Relaxed surfaces of NaLiMn2Fe4P6O24 (P1)

Miller indices refer to the conventional cell with roughly a = 6.5 Å, b = 8.7 Å, c = 8.8 Å, alpha = 92.7°, beta = 106.7°, gamma = 106.3°. A slab's termination, or an adsorbate's site, needn't be the most stable one. Unless it was free, the lattice is the bulk crystal's, which may come from another functional.

A (011) slab (16 Fe, 4 Li, 8 Mn, 4 Na, 96 O and 24 P atoms), relaxed in r2SCAN+U with the first 40 atoms held:
152
Lattice="12.7924 0 0 -6.2404 12.4508 0 0 0 25.555" pbc="T T F"
O 5.757 10.546 6.193
O -0.611 10.551 6.181
O 2.193 1.832 6.288
O 8.587 1.833 6.289
O 4.329 3.245 6.821
O 10.724 3.244 6.818
O 7.653 8.906 6.941
O 1.261 8.9 6.951
P 3.023 2.593 7.29
P 9.418 2.593 7.291
P 0.011 9.795 7.289
P 6.401 9.793 7.291
Mn -0.134 2.915 7.427
Mn 6.265 2.915 7.426
Na 1.58 0.017 7.46
Na 7.972 0.012 7.452
Mn -3.186 9.506 7.501
Mn 3.217 9.508 7.499
Li 0.558 7.212 7.705
Li 6.932 7.218 7.713
O 5.298 8.742 7.838
O -1.105 8.755 7.834
O 1.957 3.646 7.868
O 8.354 3.648 7.868
O 3.432 1.629 8.468
O 9.83 1.63 8.467
O 0.495 10.71 8.455
O 6.89 10.709 8.453
O 0.076 1.276 8.655
O 6.472 1.276 8.655
O -3.109 11.204 8.712
O 3.29 11.205 8.712
O -0.185 4.176 9.209
O 6.212 4.176 9.209
O 1.658 6.219 9.218
O 8.054 6.219 9.218
O -3.365 8.297 9.174
O 3.031 8.297 9.174
O -1.54 6.258 9.372
O 4.856 6.258 9.372
O 3.787 3.984 9.748
Fe 1.773 4.32 9.705
Fe 8.177 4.317 9.724
O 10.173 4.002 9.78
Fe -1.429 8.131 9.81
Fe 4.969 8.145 9.84
O 0.615 8.366 9.801
O 7.004 8.375 9.835
P -1.342 4.865 9.992
P 5.045 4.864 9.975
P 1.922 7.536 9.987
P 8.315 7.536 9.987
P 6.778 1.336 10.14
P 0.376 1.354 10.139
P -2.734 11.082 10.177
P 3.66 11.086 10.171
Fe 3.664 1.887 10.296
Fe 10.075 1.88 10.33
O -1.457 10.205 10.293
O 4.955 10.239 10.296
O 1.637 2.23 10.368
O 8.041 2.201 10.381
Fe 0.585 10.523 10.366
Fe 6.984 10.567 10.383
O -5.632 12.422 10.738
O 0.754 12.4 10.759
O -0.791 2.031 10.903
O 5.608 2.004 10.919
O -3.863 10.353 10.947
O -2.461 12.434 10.872
O 3.835 12.439 10.878
O 2.544 10.346 10.96
O 2.315 7.383 11.42
O 8.7 7.369 11.419
O -1.029 4.935 11.463
O 5.324 4.967 11.452
O 8.164 4.4 11.724
O 1.884 4.459 11.673
O -1.477 8.023 11.783
O 4.911 8.161 11.849
O 0.359 9.682 12.136
O 3.523 2.558 12.233
O 6.793 9.8 12.245
O 9.934 2.638 12.273
Mn 5.758 3.405 12.704
P 2.432 3.528 12.736
Mn -3.986 9.041 12.747
Li 2.913 12.135 12.719
Li 4.396 0.525 12.763
Mn -0.791 3.295 12.766
P 8.782 3.516 12.809
P -0.781 8.929 12.818
Mn 2.44 9.028 12.8
P 5.627 9.038 12.903
Na -2.135 6.188 12.977
Na 4.258 6.242 12.977
O 1.274 2.655 13.325
O 7.685 2.605 13.424
O -1.822 9.9 13.422
O 4.618 10.008 13.553
O 3.063 4.39 13.848
O 1.905 10.828 13.761
O 9.4 4.44 13.886
O -0.165 8.021 13.899
O 6.24 8.088 13.95
O 10.274 0.228 14.158
O 5.327 1.908 14.181
O -0.477 4.851 14.165
O 5.994 4.914 14.156
O -3.433 7.609 14.155
O 3.041 7.68 14.251
O -4.203 10.518 14.316
O -0.906 2.078 14.721
O -2.103 12.379 14.922
Fe 1.045 2.007 15.133
P 1.539 11.06 15.222
O 0.984 0.152 15.29
P 10.678 1.249 15.255
Fe 7.161 1.928 15.312
Fe -2.403 10.484 15.291
Fe 4.546 11.063 15.327
O 7.474 0.109 15.379
P 4.49 1.355 15.395
P -4.959 11.119 15.548
O 3.147 2.156 15.596
O 9.518 2.222 15.612
P -0.235 4.841 15.66
P 6.187 4.814 15.654
P -3.343 7.626 15.669
O 0.295 10.227 15.663
Fe 3.136 4.316 15.762
Fe 9.544 4.313 15.786
P 3.146 7.602 15.77
Fe 6.34 8.036 15.846
Fe 0.095 8.162 15.782
O 6.472 10.394 15.776
O 1.053 3.883 15.953
O 7.435 3.857 15.977
O -2.091 8.578 16.033
O 2.815 10.743 16.047
O 3.19 6.119 16.197
O 0.036 6.248 16.192
O 9.646 6.202 16.2
O 4.449 8.319 16.244
O 4.965 4.134 16.297
O 6.464 6.177 16.279
O 8.201 8.262 16.296
O 11.098 0.308 16.385
O -1.42 4.186 16.404
O 1.897 8.216 16.418
O 5.485 1.47 16.527
O -3.867 10.955 16.612

A (011) slab with O2H added as an adsorbate (16 Fe, 1 H, 4 Li, 8 Mn, 4 Na, 98 O and 24 P atoms, net moment 5 μB), relaxed in r2SCAN+U with the first 40 atoms held:
155
Lattice="12.7924 0 0 -6.2404 12.4508 0 0 0 25.555" pbc="T T F"
O 5.757 10.546 6.193
O -0.611 10.551 6.181
O 2.193 1.832 6.288
O 8.587 1.833 6.289
O 4.329 3.245 6.821
O 10.724 3.244 6.818
O 7.653 8.906 6.941
O 1.261 8.9 6.951
P 3.023 2.593 7.29
P 9.418 2.593 7.291
P 0.011 9.795 7.289
P 6.401 9.793 7.291
Mn -0.134 2.915 7.427
Mn 6.265 2.915 7.426
Na 1.58 0.017 7.46
Na 7.972 0.012 7.452
Mn -3.186 9.506 7.501
Mn 3.217 9.508 7.499
Li 0.558 7.212 7.705
Li 6.932 7.218 7.713
O 5.298 8.742 7.838
O -1.105 8.755 7.834
O 1.957 3.646 7.868
O 8.354 3.648 7.868
O 3.432 1.629 8.468
O 9.83 1.63 8.467
O 0.495 10.71 8.455
O 6.89 10.709 8.453
O 0.076 1.276 8.655
O 6.472 1.276 8.655
O -3.109 11.204 8.712
O 3.29 11.205 8.712
O -0.185 4.176 9.209
O 6.212 4.176 9.209
O 1.658 6.219 9.218
O 8.054 6.219 9.218
O -3.365 8.297 9.174
O 3.031 8.297 9.174
O -1.54 6.258 9.372
O 4.856 6.258 9.372
Fe 1.785 4.316 9.723
Fe 8.162 4.316 9.707
O 3.786 3.989 9.76
O 10.177 3.986 9.758
Fe -1.421 8.134 9.821
Fe 4.967 8.127 9.812
O 0.613 8.378 9.831
O 7.014 8.377 9.824
P -1.347 4.861 9.979
P 5.05 4.86 9.992
P 1.923 7.536 9.99
P 8.318 7.536 9.981
P 0.365 1.349 10.143
P 6.759 1.347 10.143
P -2.74 11.068 10.172
P 3.654 11.081 10.177
Fe 3.656 1.873 10.338
Fe 10.062 1.899 10.298
O -1.454 10.203 10.292
O 4.939 10.217 10.303
O 1.631 2.211 10.383
O 8.032 2.207 10.377
Fe 0.593 10.55 10.369
Fe 6.97 10.555 10.371
O -5.668 12.41 10.747
O 0.725 12.41 10.751
O -0.808 2.025 10.906
O 5.594 2.026 10.907
O -3.869 10.337 10.946
O 2.527 10.348 10.947
O -2.478 12.4 10.903
O 3.893 12.437 10.873
O 2.314 7.395 11.424
O 8.716 7.37 11.414
O 5.351 4.939 11.464
O -1.067 4.954 11.455
O 8.256 4.425 11.674
O 1.856 4.463 11.679
O 4.967 8.047 11.778
O -1.451 8.109 11.818
O 0.367 9.825 12.244
O 6.764 9.779 12.223
O 9.898 2.539 12.296
O 3.515 2.608 12.268
Mn -4.05 9.032 12.746
Li 10.335 0.364 12.8
Mn 5.546 3.318 12.8
Mn -0.765 3.383 12.762
P 8.777 3.508 12.764
P 2.408 3.572 12.795
P 5.602 8.969 12.832
Mn 2.4 9.067 12.792
Na -2.237 6.227 12.911
P -0.802 9.037 12.861
Li -2.087 11.994 12.871
Na 4.168 6.18 12.962
O 7.619 2.625 13.334
O 1.223 2.68 13.319
O 4.529 9.916 13.405
O -1.866 10.033 13.414
O 3.004 4.41 13.905
O 9.371 4.409 13.865
O 6.21 8.06 13.914
O -0.235 8.151 13.974
O 5.904 4.845 14.182
O -0.584 4.974 14.15
O -3.472 7.637 14.161
O 2.937 7.612 14.174
O -4.285 10.501 14.316
O 2.195 10.538 14.338
O -1.034 2.107 14.518
O 10.426 0.041 14.704
O 5.426 1.987 14.666
O -2.156 12.37 14.843
O 0.844 0.159 15.13
Fe 0.879 2.051 15.133
Fe 7.462 1.955 15.162
Fe 4.104 10.595 15.309
O 7.304 0.101 15.418
Fe -2.57 10.502 15.395
P 4.299 1.309 15.47
P 10.786 1.341 15.505
O 3.002 2.146 15.532
P -5.135 11.149 15.485
O 9.43 2.199 15.563
P -0.337 4.887 15.641
P 1.464 11.067 15.613
P 6.11 4.781 15.68
P 3.078 7.597 15.687
P -3.428 7.66 15.676
O 6.333 10.388 15.72
Fe 9.453 4.372 15.777
Fe 6.271 8.049 15.805
O 0.9 3.913 15.91
Fe 0.01 8.178 15.851
O 0.171 10.268 15.916
O 7.43 3.865 15.964
Fe 3.061 4.301 15.963
O 4.321 8.579 16.026
O -2.201 8.628 16.069
O 6.39 6.193 16.23
O 9.549 6.249 16.224
O -0.074 6.28 16.235
O 3.357 6.228 16.25
O 1.84 8.238 16.338
O 8.108 8.308 16.275
O 4.981 4.082 16.424
O -1.542 4.221 16.354
O -4.046 11.049 16.586
O 2.643 10.977 16.61
O 11.435 1.136 16.809
O 4.8 1.069 16.941
H 4.584 1.818 17.525
O 2.78 4.002 17.965
O 3.399 3.108 18.541

A (011) slab with O2H added as an adsorbate (16 Fe, 1 H, 4 Li, 8 Mn, 4 Na, 98 O and 24 P atoms, net moment 1 μB), relaxed in r2SCAN+U with the first 40 atoms held:
155
Lattice="12.7924 0 0 -6.2404 12.4508 0 0 0 25.555" pbc="T T F"
O 5.757 10.546 6.193
O -0.611 10.551 6.181
O 2.193 1.832 6.288
O 8.587 1.833 6.289
O 4.329 3.245 6.821
O 10.724 3.244 6.818
O 7.653 8.906 6.941
O 1.261 8.9 6.951
P 3.023 2.593 7.29
P 9.418 2.593 7.291
P 0.011 9.795 7.289
P 6.401 9.793 7.291
Mn -0.134 2.915 7.427
Mn 6.265 2.915 7.426
Na 1.58 0.017 7.46
Na 7.972 0.012 7.452
Mn -3.186 9.506 7.501
Mn 3.217 9.508 7.499
Li 0.558 7.212 7.705
Li 6.932 7.218 7.713
O 5.298 8.742 7.838
O -1.105 8.755 7.834
O 1.957 3.646 7.868
O 8.354 3.648 7.868
O 3.432 1.629 8.468
O 9.83 1.63 8.467
O 0.495 10.71 8.455
O 6.89 10.709 8.453
O 0.076 1.276 8.655
O 6.472 1.276 8.655
O -3.109 11.204 8.712
O 3.29 11.205 8.712
O -0.185 4.176 9.209
O 6.212 4.176 9.209
O 1.658 6.219 9.218
O 8.054 6.219 9.218
O -3.365 8.297 9.174
O 3.031 8.297 9.174
O -1.54 6.258 9.372
O 4.856 6.258 9.372
Fe 1.773 4.316 9.726
Fe 8.17 4.319 9.709
O 3.783 3.986 9.766
O 10.181 3.985 9.758
Fe -1.423 8.138 9.807
Fe 4.971 8.137 9.824
O 0.616 8.376 9.816
O 7.01 8.378 9.829
P -1.345 4.861 9.986
P 5.051 4.862 9.988
P 1.92 7.538 9.983
P 8.318 7.539 9.988
P 0.367 1.356 10.142
P 6.76 1.355 10.143
P -2.751 11.086 10.18
P 3.649 11.084 10.178
Fe 3.67 1.904 10.304
Fe 10.065 1.899 10.298
O -1.461 10.229 10.308
O 4.938 10.226 10.302
O 1.632 2.228 10.378
O 8.029 2.22 10.376
Fe 0.574 10.563 10.376
Fe 6.969 10.563 10.379
O -5.651 12.423 10.748
O 0.736 12.421 10.751
O -0.806 2.03 10.905
O 5.588 2.035 10.903
O -3.878 10.348 10.945
O 2.522 10.349 10.944
O -2.532 12.445 10.878
O 3.875 12.442 10.875
O 2.316 7.376 11.415
O 8.713 7.384 11.42
O -1.056 4.923 11.463
O 5.339 4.936 11.465
O 1.892 4.433 11.71
O 8.283 4.432 11.675
O -1.422 8.052 11.772
O 4.956 8.083 11.799
O 0.379 9.774 12.212
O 6.75 9.819 12.239
O 3.493 2.523 12.334
O 9.88 2.507 12.311
Li 3.641 0.383 12.828
Li 10.081 0.373 12.816
Mn -0.814 3.322 12.808
Mn 5.578 3.352 12.814
P 2.388 3.518 12.82
P 8.778 3.51 12.776
P -0.781 8.972 12.828
Mn 2.39 9.04 12.751
Mn -4.01 9.072 12.771
Na -2.26 6.206 12.882
Na 4.172 6.206 12.942
P 5.588 9.018 12.853
O 7.602 2.667 13.348
O 1.212 2.642 13.361
O -1.853 9.914 13.407
O 4.495 9.949 13.424
O 2.991 4.389 13.935
O 9.406 4.399 13.863
O -0.175 8.063 13.912
O 6.191 8.119 13.944
O -3.466 7.615 14.147
O -0.574 4.909 14.166
O 5.911 4.967 14.152
O 2.925 7.602 14.176
O 2.083 10.509 14.284
O -4.178 10.553 14.283
O 11.763 2.04 14.625
O 5.389 2.14 14.622
O 10.324 0.033 14.703
O 4.025 0.074 14.692
O 7.212 0.143 15.154
Fe 0.916 1.977 15.203
Fe 7.315 2.019 15.202
O 0.929 0.115 15.306
Fe -2.29 10.632 15.285
Fe 3.867 10.624 15.288
P -4.934 11.093 15.543
P 1.273 11.129 15.485
P 4.375 1.346 15.552
P 10.704 1.308 15.557
O 3.023 2.21 15.607
O 9.373 2.214 15.569
P 6.123 4.925 15.649
P -0.336 4.822 15.659
P -3.355 7.634 15.658
P 3.006 7.701 15.682
O -0.055 10.359 15.734
Fe 9.455 4.34 15.784
Fe -0.107 8.09 15.799
Fe 6.369 8.232 15.822
O 6.558 10.3 15.825
O 0.917 3.866 15.934
Fe 3.085 4.271 15.906
O 7.396 3.976 15.958
O -2.09 8.545 16.025
O 4.224 8.676 16.041
O -0.042 6.217 16.239
O 9.606 6.209 16.188
O 6.351 6.329 16.225
O 3.23 6.301 16.288
O 1.735 8.311 16.289
O 8.219 8.288 16.309
O -1.53 4.165 16.38
O 4.942 4.249 16.37
O -3.769 10.995 16.558
O 2.381 11.04 16.554
O 11.252 1.011 16.884
O 4.987 1.072 16.86
H 3.231 5.988 17.8
O 2.712 4.241 17.97
O 3.064 5.343 18.585

A (011) slab with O2H added as an adsorbate (16 Fe, 1 H, 4 Li, 8 Mn, 4 Na, 98 O and 24 P atoms, net moment 1 μB), relaxed in r2SCAN+U with the first 40 atoms held:
155
Lattice="12.7924 0 0 -6.2404 12.4508 0 0 0 25.555" pbc="T T F"
O 5.757 10.546 6.193
O -0.611 10.551 6.181
O 2.193 1.832 6.288
O 8.587 1.833 6.289
O 4.329 3.245 6.821
O 10.724 3.244 6.818
O 7.653 8.906 6.941
O 1.261 8.9 6.951
P 3.023 2.593 7.29
P 9.418 2.593 7.291
P 0.011 9.795 7.289
P 6.401 9.793 7.291
Mn -0.134 2.915 7.427
Mn 6.265 2.915 7.426
Na 1.58 0.017 7.46
Na 7.972 0.012 7.452
Mn -3.186 9.506 7.501
Mn 3.217 9.508 7.499
Li 0.558 7.212 7.705
Li 6.932 7.218 7.713
O 5.298 8.742 7.838
O -1.105 8.755 7.834
O 1.957 3.646 7.868
O 8.354 3.648 7.868
O 3.432 1.629 8.468
O 9.83 1.63 8.467
O 0.495 10.71 8.455
O 6.89 10.709 8.453
O 0.076 1.276 8.655
O 6.472 1.276 8.655
O -3.109 11.204 8.712
O 3.29 11.205 8.712
O -0.185 4.176 9.209
O 6.212 4.176 9.209
O 1.658 6.219 9.218
O 8.054 6.219 9.218
O -3.365 8.297 9.174
O 3.031 8.297 9.174
O -1.54 6.258 9.372
O 4.856 6.258 9.372
Fe 1.772 4.306 9.747
Fe 8.171 4.314 9.719
O 3.775 3.993 9.782
O 10.176 3.991 9.762
Fe -1.421 8.139 9.809
Fe 4.974 8.136 9.825
O 0.621 8.375 9.825
O 7.014 8.377 9.833
P -1.349 4.864 9.975
P 5.049 4.864 9.98
P 1.924 7.534 9.98
P 8.321 7.536 9.988
P 0.366 1.346 10.139
P 6.756 1.349 10.142
P -2.735 11.085 10.179
P 3.662 11.081 10.178
Fe 3.654 1.885 10.315
Fe 10.053 1.884 10.302
O -1.452 10.214 10.303
O 4.945 10.209 10.3
O 1.628 2.217 10.369
O 8.021 2.217 10.37
Fe 0.587 10.555 10.377
Fe 6.985 10.552 10.376
O -5.661 12.412 10.747
O 0.727 12.414 10.75
O -0.803 2.022 10.908
O 5.587 2.03 10.907
O -3.865 10.349 10.944
O 2.534 10.347 10.944
O -2.485 12.435 10.88
O 3.917 12.432 10.877
O -1.052 4.958 11.448
O 2.329 7.356 11.41
O 8.722 7.381 11.419
O 5.348 4.963 11.452
O 8.247 4.411 11.703
O 1.838 4.365 11.765
O -1.413 8.047 11.78
O 4.975 8.066 11.81
O 9.879 2.511 12.249
O 0.403 9.758 12.217
O 6.776 9.805 12.241
O 3.47 2.48 12.309
Mn -0.693 3.389 12.719
Mn 5.698 3.413 12.741
Mn 2.432 9.006 12.733
Li 10.556 0.502 12.824
P 8.789 3.476 12.783
P -0.755 8.957 12.835
Mn -3.97 9.075 12.765
Li 4.125 0.55 12.885
P 2.371 3.436 12.864
Na -2.287 6.196 12.862
Na 4.132 6.16 12.919
P 5.622 8.995 12.86
O 7.648 2.644 13.408
O -1.816 9.903 13.427
O 4.536 9.925 13.443
O 1.218 2.581 13.456
O 9.465 4.359 13.856
O -0.149 8.039 13.913
O 3.025 4.306 13.959
O 6.236 8.102 13.95
O -0.497 4.924 14.146
O 5.967 4.993 14.134
O 11.602 1.952 14.246
O -3.445 7.601 14.159
O 2.948 7.55 14.188
O 5.347 2.037 14.28
O 2.14 10.351 14.324
O -4.119 10.487 14.332
O 4.194 0.005 14.943
O 4.169 12.392 14.882
O 7.304 0.039 14.971
O 1.013 0.085 15.248
Fe 0.575 1.9 15.318
Fe 7.201 1.916 15.279
Fe 3.886 10.513 15.316
Fe -2.271 10.552 15.33
P 10.745 1.35 15.432
P 4.566 1.408 15.491
P 1.311 11.064 15.457
P -0.3 4.808 15.64
P 6.182 4.928 15.629
P -4.897 11.069 15.559
O 9.424 2.136 15.682
P -3.333 7.615 15.669
P 3.026 7.633 15.694
O -0.02 10.311 15.745
O 3.267 2.17 15.824
Fe 9.451 4.337 15.763
Fe -0.07 8.059 15.796
Fe 6.407 8.213 15.825
O 6.582 10.29 15.84
O 0.911 3.808 15.943
O 7.444 3.974 15.937
Fe 3.144 4.192 15.91
O -2.062 8.522 16.04
O 4.249 8.614 16.058
O 9.627 6.193 16.204
O 6.398 6.321 16.232
O -1.523 4.141 16.303
O 5.007 4.227 16.326
O -0.015 6.186 16.259
O 3.237 6.237 16.305
O 1.765 8.255 16.314
O 8.251 8.277 16.33
O 5.663 1.439 16.555
O 11.771 1.384 16.55
O -3.764 10.973 16.606
O 2.385 11.021 16.563
H 2.941 5.981 17.786
O 2.712 4.175 18.003
O 2.727 5.355 18.576

A (011) slab with O2H added as an adsorbate (16 Fe, 1 H, 4 Li, 8 Mn, 4 Na, 98 O and 24 P atoms, net moment 1 μB), relaxed in r2SCAN+U with the first 40 atoms held:
155
Lattice="12.7924 0 0 -6.2404 12.4508 0 0 0 25.555" pbc="T T F"
O 5.757 10.546 6.193
O -0.611 10.551 6.181
O 2.193 1.832 6.288
O 8.587 1.833 6.289
O 4.329 3.245 6.821
O 10.724 3.244 6.818
O 7.653 8.906 6.941
O 1.261 8.9 6.951
P 3.023 2.593 7.29
P 9.418 2.593 7.291
P 0.011 9.795 7.289
P 6.401 9.793 7.291
Mn -0.134 2.915 7.427
Mn 6.265 2.915 7.426
Na 1.58 0.017 7.46
Na 7.972 0.012 7.452
Mn -3.186 9.506 7.501
Mn 3.217 9.508 7.499
Li 0.558 7.212 7.705
Li 6.932 7.218 7.713
O 5.298 8.742 7.838
O -1.105 8.755 7.834
O 1.957 3.646 7.868
O 8.354 3.648 7.868
O 3.432 1.629 8.468
O 9.83 1.63 8.467
O 0.495 10.71 8.455
O 6.89 10.709 8.453
O 0.076 1.276 8.655
O 6.472 1.276 8.655
O -3.109 11.204 8.712
O 3.29 11.205 8.712
O -0.185 4.176 9.209
O 6.212 4.176 9.209
O 1.658 6.219 9.218
O 8.054 6.219 9.218
O -3.365 8.297 9.174
O 3.031 8.297 9.174
O -1.54 6.258 9.372
O 4.856 6.258 9.372
Fe 1.772 4.306 9.748
Fe 8.171 4.314 9.719
O 3.775 3.993 9.782
O 10.176 3.991 9.761
Fe -1.421 8.138 9.809
Fe 4.974 8.136 9.826
O 0.621 8.375 9.824
O 7.014 8.377 9.833
P -1.349 4.864 9.975
P 5.049 4.864 9.98
P 1.924 7.534 9.98
P 8.321 7.536 9.988
P 0.366 1.346 10.139
P 6.756 1.349 10.142
P -2.736 11.085 10.18
P 3.661 11.081 10.178
Fe 3.654 1.885 10.315
Fe 10.052 1.884 10.301
O -1.452 10.214 10.304
O 4.945 10.209 10.3
O 1.628 2.219 10.37
O 8.021 2.216 10.37
Fe 0.587 10.555 10.377
Fe 6.984 10.552 10.376
O -5.66 12.413 10.747
O 0.726 12.414 10.75
O -0.804 2.021 10.907
O 5.586 2.03 10.906
O -3.866 10.348 10.944
O 2.534 10.347 10.944
O -2.488 12.435 10.881
O 3.917 12.431 10.877
O -1.051 4.958 11.448
O 2.328 7.356 11.41
O 8.722 7.381 11.42
O 5.346 4.962 11.453
O 8.245 4.412 11.702
O 1.844 4.367 11.77
O -1.412 8.046 11.78
O 4.974 8.065 11.81
O 9.879 2.514 12.247
O 0.404 9.757 12.217
O 6.774 9.805 12.24
O 3.47 2.479 12.313
Mn -0.698 3.387 12.718
Mn 5.697 3.411 12.741
Mn 2.431 9.005 12.734
Li 10.555 0.497 12.825
P 8.787 3.477 12.781
P -0.754 8.956 12.835
Mn -3.971 9.073 12.765
Li 4.112 0.541 12.886
P 2.37 3.434 12.867
Na -2.283 6.195 12.865
Na 4.123 6.156 12.917
P 5.621 8.994 12.859
O 7.647 2.643 13.405
O -1.815 9.902 13.427
O 4.535 9.925 13.442
O 1.215 2.577 13.453
O 9.46 4.36 13.855
O -0.147 8.038 13.913
O 6.237 8.104 13.949
O 3.02 4.3 13.97
O -0.506 4.92 14.143
O 5.966 4.994 14.13
O 11.596 1.949 14.244
O -3.444 7.601 14.159
O 2.948 7.551 14.189
O 5.349 2.041 14.284
O 2.137 10.349 14.325
O -4.116 10.488 14.33
O 4.196 0.006 14.94
O 4.162 12.39 14.877
O 7.301 0.038 14.968
O 1.016 0.086 15.248
Fe 0.566 1.897 15.316
Fe 7.202 1.915 15.278
Fe 3.883 10.512 15.316
Fe -2.266 10.551 15.33
P 10.738 1.347 15.431
P 4.569 1.408 15.492
P 1.308 11.063 15.457
P -0.308 4.801 15.637
P 6.182 4.93 15.625
P -4.894 11.07 15.558
O 9.418 2.133 15.681
P -3.332 7.615 15.669
P 3.028 7.635 15.695
O -0.022 10.31 15.746
O 3.27 2.169 15.827
Fe 9.444 4.339 15.762
Fe -0.068 8.052 15.796
Fe 6.409 8.215 15.824
O 6.586 10.29 15.84
O 0.898 3.797 15.938
O 7.443 3.974 15.934
Fe 3.145 4.186 15.919
O -2.059 8.52 16.041
O 4.249 8.618 16.058
O 9.626 6.193 16.205
O 6.401 6.323 16.228
O -1.532 4.138 16.303
O 5.01 4.23 16.327
O -0.017 6.179 16.255
O 3.252 6.24 16.304
O 1.766 8.25 16.316
O 8.253 8.279 16.33
O 11.763 1.378 16.549
O 5.665 1.436 16.557
O -3.76 10.973 16.604
O 2.383 11.021 16.563
H 3.059 5.964 17.793
O 2.699 4.176 17.979
O 2.859 5.329 18.581

A (011) slab (16 Fe, 4 Li, 8 Mn, 4 Na, 96 O and 24 P atoms), relaxed in r2SCAN+U with the first 40 atoms held:
152
Lattice="12.7924 0 0 -6.2404 12.4508 0 0 0 25.555" pbc="T T F"
O 5.757 10.546 6.193
O -0.611 10.551 6.181
O 2.193 1.832 6.288
O 8.587 1.833 6.289
O 4.329 3.245 6.821
O 10.724 3.244 6.818
O 7.653 8.906 6.941
O 1.261 8.9 6.951
P 3.023 2.593 7.29
P 9.418 2.593 7.291
P 0.011 9.795 7.289
P 6.401 9.793 7.291
Mn -0.134 2.915 7.427
Mn 6.265 2.915 7.426
Na 1.58 0.017 7.46
Na 7.972 0.012 7.452
Mn -3.186 9.506 7.501
Mn 3.217 9.508 7.499
Li 0.558 7.212 7.705
Li 6.932 7.218 7.713
O 5.298 8.742 7.838
O -1.105 8.755 7.834
O 1.957 3.646 7.868
O 8.354 3.648 7.868
O 3.432 1.629 8.468
O 9.83 1.63 8.467
O 0.495 10.71 8.455
O 6.89 10.709 8.453
O 0.076 1.276 8.655
O 6.472 1.276 8.655
O -3.109 11.204 8.712
O 3.29 11.205 8.712
O -0.185 4.176 9.209
O 6.212 4.176 9.209
O 1.658 6.219 9.218
O 8.054 6.219 9.218
O -3.365 8.297 9.174
O 3.031 8.297 9.174
O -1.54 6.258 9.372
O 4.856 6.258 9.372
Fe 1.772 4.309 9.733
Fe 8.171 4.313 9.727
O 3.777 3.993 9.78
O 10.175 3.991 9.77
Fe -1.421 8.139 9.812
Fe 4.972 8.139 9.826
O 0.62 8.375 9.826
O 7.014 8.377 9.835
P -1.348 4.864 9.979
P 5.05 4.865 9.98
P 1.924 7.535 9.983
P 8.322 7.535 9.988
P 0.367 1.344 10.14
P 6.76 1.348 10.141
P -2.736 11.082 10.179
P 3.664 11.083 10.178
Fe 3.662 1.883 10.308
Fe 10.053 1.881 10.306
O -1.45 10.215 10.301
O 4.947 10.212 10.298
O 1.632 2.211 10.365
O 8.026 2.214 10.37
Fe 6.986 10.549 10.377
Fe 0.589 10.555 10.376
O -5.661 12.41 10.747
O 0.729 12.414 10.749
O -0.8 2.023 10.911
O 5.593 2.031 10.906
O -3.863 10.344 10.945
O 2.536 10.349 10.944
O -2.489 12.433 10.881
O 3.92 12.433 10.879
O 2.328 7.363 11.412
O 8.723 7.373 11.418
O -1.051 4.955 11.452
O 5.35 4.963 11.452
O 1.822 4.363 11.737
O 8.237 4.39 11.722
O -1.418 8.059 11.786
O 4.972 8.082 11.809
O 0.4 9.771 12.221
O 6.782 9.805 12.245
O 3.47 2.476 12.287
O 9.88 2.5 12.265
Mn -0.693 3.389 12.732
Mn 5.714 3.408 12.734
Mn 2.43 9.033 12.741
P 2.378 3.442 12.824
P 8.789 3.463 12.805
P -0.758 8.97 12.84
Mn -3.97 9.053 12.763
Li 4.062 0.504 12.876
Li 10.585 0.523 12.853
Na -2.223 6.194 12.908
Na 4.183 6.196 12.925
P 5.624 9.002 12.864
O 7.65 2.632 13.439
O -1.819 9.92 13.43
O 1.242 2.604 13.463
O 4.549 9.942 13.452
O 3.059 4.341 13.885
O 9.474 4.349 13.872
O -0.158 8.053 13.919
O 6.231 8.095 13.947
O 5.966 4.973 14.146
O -0.438 4.927 14.152
O -3.439 7.587 14.157
O 2.951 7.586 14.162
O 11.657 1.949 14.255
O 5.308 2.049 14.289
O 2.155 10.411 14.329
O -4.133 10.455 14.337
O 4.121 0.021 14.925
O 4.222 12.408 14.961
O 7.311 0.069 15.072
O 1.006 0.069 15.212
Fe 0.668 1.909 15.325
Fe 7.114 1.937 15.311
Fe -2.303 10.547 15.331
Fe 3.912 10.515 15.337
P 4.482 1.426 15.479
P 10.821 1.376 15.469
P 1.332 11.075 15.493
P 6.157 4.902 15.645
P -4.922 11.055 15.552
O 9.513 2.173 15.732
P -0.253 4.844 15.651
P -3.339 7.601 15.669
P 3.025 7.611 15.675
O 3.178 2.21 15.772
Fe 3.109 4.3 15.796
Fe 9.487 4.305 15.782
Fe -0.058 8.102 15.806
Fe 6.383 8.181 15.83
O 0 10.314 15.762
O 6.558 10.281 15.837
O 1 3.884 15.975
O 7.414 3.938 15.962
O -2.079 8.528 16.043
O 4.261 8.578 16.054
O 3.204 6.194 16.219
O 9.628 6.177 16.202
O -1.464 4.156 16.307
O 4.954 4.209 16.314
O -0.02 6.232 16.258
O 6.38 6.292 16.25
O 1.78 8.259 16.296
O 8.234 8.253 16.321
O 5.549 1.445 16.57
O 11.879 1.432 16.564
O -3.793 10.971 16.606
O 2.413 10.996 16.591
